Relaxed structures: Pnnm RuSb2(110) on F-43m GaP(110)

3 cells of RuSb2(110) on 4 of GaP(110), with [1-1-1] along [1-1-1]; the film is strained by −1.0% and −2.0% in the plane and +0.7% along its normal. The learned potential PET-MAD placed the film on the substrate, for up to three pairs of terminations. DFT then relaxed up to 6 Å on each side of the interface, with the rest of the substrate held and the rest of the film rigid, and the same atoms of each slab alone.

The strained slab of Pnnm RuSb2(110) alone (30 Ru and 60 Sb atoms), relaxed in r2SCAN+rVV10:
90
Lattice="7.6854 5.4344 0 -7.6854 5.4344 0 0 0 35.84" pbc="T T F"
Sb -2.716 3.647 7.002
Sb 6.454 5.755 7.593
Sb 1.622 9.22 7.587
Sb 2.493 2.587 8.39
Sb -0.046 4.472 8.412
Sb -2.562 6.286 8.486
Ru -6.665 5.968 9.114
Ru -1.517 2.458 9.165
Ru -2.826 8.845 9.191
Ru -4.064 4.287 9.257
Ru 2.321 5.05 9.309
Ru -0.13 6.954 9.251
Sb 4.688 5.874 10.027
Sb 2.25 7.604 10.04
Sb -0.407 9.409 10.061
Sb 0.084 1.951 11.198
Sb -5.047 5.635 11.242
Sb -2.446 3.796 11.254
Sb 1.713 4.255 11.648
Sb -0.803 6.122 11.623
Sb -3.381 7.95 11.603
Sb 4.791 5.905 12.885
Sb 2.229 7.716 12.885
Sb -0.332 9.528 12.885
Ru -0.482 1.157 13.685
Ru -3.044 2.968 13.685
Ru 3.359 3.873 13.688
Ru -5.606 4.78 13.685
Ru 0.798 5.684 13.688
Ru -1.764 7.496 13.688
Sb 1.929 1.841 14.489
Sb -0.633 3.652 14.489
Sb -3.195 5.464 14.489
Sb 2.392 5.234 15.75
Sb -0.17 7.046 15.75
Sb -2.731 8.857 15.75
Sb 6.595 5.715 16.103
Sb 4.033 7.526 16.103
Sb 1.471 9.338 16.103
Sb 1.932 1.862 17.366
Sb -0.63 3.673 17.366
Sb -3.191 5.485 17.366
Ru -2.061 1.641 18.17
Ru -4.623 3.452 18.17
Ru 1.782 4.359 18.167
Ru -7.185 5.264 18.17
Ru -0.779 6.171 18.167
Ru -3.341 7.982 18.167
Sb 4.193 5.043 18.971
Sb 1.631 6.855 18.971
Sb -0.93 8.666 18.971
Sb -0.467 1.191 20.232
Sb -3.029 3.003 20.232
Sb -5.59 4.814 20.232
Sb 1.174 3.483 20.585
Sb -1.388 5.295 20.585
Sb -3.949 7.106 20.585
Sb 4.197 5.064 21.848
Sb 1.635 6.876 21.848
Sb -0.927 8.687 21.848
Ru 6.609 5.751 22.648
Ru 4.047 7.562 22.648
Ru 1.485 9.374 22.648
Ru 2.765 3.032 22.651
Ru 0.203 4.844 22.651
Ru -2.358 6.655 22.651
Sb 1.334 1 23.452
Sb -1.228 2.812 23.452
Sb -3.789 4.623 23.452
Sb 1.83 4.42 24.727
Sb -0.732 6.232 24.727
Sb -3.294 8.043 24.727
Sb 6.027 4.923 25.118
Sb 3.466 6.735 25.118
Sb 0.904 8.546 25.118
Sb 1.394 1.084 26.264
Sb -1.168 2.896 26.264
Sb -3.73 4.707 26.264
Ru 1.216 3.555 27.108
Ru -1.346 5.366 27.108
Ru -3.908 7.178 27.108
Ru 5.078 6.301 27.191
Ru 2.517 8.112 27.191
Ru -0.045 9.924 27.191
Sb 3.63 4.248 27.91
Sb 1.068 6.059 27.91
Sb -1.494 7.871 27.91
Sb -0.478 1.154 28.84
Sb -3.04 2.965 28.84
Sb -5.602 4.777 28.84
